Relaxed structures: LaPd5Al2

One point defect at a time was put into LaPd5Al2: Al vacancy; La vacancy. The perfect cell has 32 atoms. Its lattice was held, and the atoms relaxed.

A neutral Al vacancy in LaPd5Al2 (I4/mmm), 32-atom cell, relaxed in r2SCAN:
31
Lattice="-2.0938 -2.0938 7.533 8.3754 0 0 0 8.3754 0" pbc="T T T"
Pd 2.095 2.095 0.003
La 4.198 4.198 0.013
La 8.365 4.197 0.02
Pd 6.281 6.281 0.001
La 4.197 8.365 0.02
Pd 4.187 2.106 2.228
Pd 2.106 4.187 2.228
Pd 6.267 4.183 2.234
Pd 4.183 6.267 2.234
Pd 2.088 0 2.256
Pd 6.288 0.003 2.26
Pd 0 2.088 2.256
Pd 0.003 6.288 2.26
Al 2.129 2.129 3.712
Al 6.248 2.126 3.719
Al 2.126 6.248 3.719
Al 6.249 6.249 3.709
Al 0.002 0.002 3.834
Al 4.186 0.003 3.845
Al 0.003 4.186 3.845
Pd 2.097 0.001 5.292
Pd 6.278 0.002 5.29
Pd 0.001 2.097 5.292
Pd 4.187 2.149 5.271
Pd 2.149 4.187 5.271
Pd 6.229 4.186 5.268
Pd 4.186 6.229 5.268
Pd 0.002 6.278 5.29
Pd 4.187 -0.001 7.515
Pd -0.001 4.187 7.515
La 6.271 6.271 7.512

A neutral Al vacancy in LaPd5Al2 (I4/mmm), 32-atom cell, relaxed in PBEsol:
31
Lattice="-2.0786 -2.0786 7.4571 8.3146 0 0 0 8.3146 0" pbc="T T T"
Pd 2.079 2.079 0.001
La 4.167 4.167 0.012
La 8.305 4.165 0.017
Pd 6.236 6.236 0.003
La 4.165 8.305 0.017
Pd 2.074 0.001 2.214
Pd 6.241 0.003 2.217
Pd 0.001 2.074 2.214
Pd 4.156 2.093 2.184
Pd 2.093 4.156 2.184
Pd 6.22 4.153 2.19
Pd 0.003 6.241 2.217
Pd 4.153 6.22 2.19
Al 2.12 2.12 3.679
Al 6.196 2.117 3.684
Al 2.117 6.196 3.684
Al 6.197 6.197 3.676
Al 0.002 0.002 3.79
Al 4.156 0.002 3.798
Al 0.002 4.156 3.798
Pd 4.157 2.13 5.243
Pd 2.13 4.157 5.243
Pd 6.186 4.156 5.241
Pd 4.156 6.186 5.241
Pd 2.083 0.001 5.256
Pd 6.232 0.002 5.255
Pd 0.001 2.083 5.256
Pd 0.002 6.232 5.255
Pd 4.156 0 7.44
Pd 0 4.156 7.44
La 6.226 6.226 7.438

A neutral La vacancy in LaPd5Al2 (I4/mmm), 32-atom cell, relaxed in r2SCAN:
{"group": "C2/m", "cell": {"a": 11.845, "b": 11.845, "c": 8.094, "beta": 111.46}, "sites": [["Al", "4i", 0.1264, 0, 0.5103], ["Al", "4i", 0.1298, 0.5, 0.513], ["Al", "8j", 0.1246, 0.2486, 0.4988], ["La", "2b", 0, 0.5, 0], ["La", "4e", 0.25, 0.25, 0], ["Pd", "4g", 0, 0.2407, 0], ["Pd", "4i", 0.2411, 0, 0.0006], ["Pd", "8j", 0.0488, 0.1231, 0.7065], ["Pd", "8j", 0.0492, 0.3748, 0.7015], ["Pd", "8j", 0.195, 0.1233, 0.2935], ["Pd", "8j", 0.1983, 0.3748, 0.2985]]}

A neutral La vacancy in LaPd5Al2 (I4/mmm), 32-atom cell, relaxed in PBEsol:
{"group": "C2/m", "cell": {"a": 11.759, "b": 11.759, "c": 8.016, "beta": 111.51}, "sites": [["Al", "4i", 0.1259, 0, 0.509], ["Al", "4i", 0.1298, 0.5, 0.5126], ["Al", "8j", 0.1246, 0.2485, 0.499], ["La", "2b", 0, 0.5, 0], ["La", "4e", 0.25, 0.25, 0], ["Pd", "4g", 0, 0.2424, 0], ["Pd", "4i", 0.2427, 0, 0.0009], ["Pd", "8j", 0.0497, 0.1229, 0.7102], ["Pd", "8j", 0.0498, 0.3747, 0.7041], ["Pd", "8j", 0.1941, 0.1233, 0.2902], ["Pd", "8j", 0.1978, 0.3749, 0.2956]]}
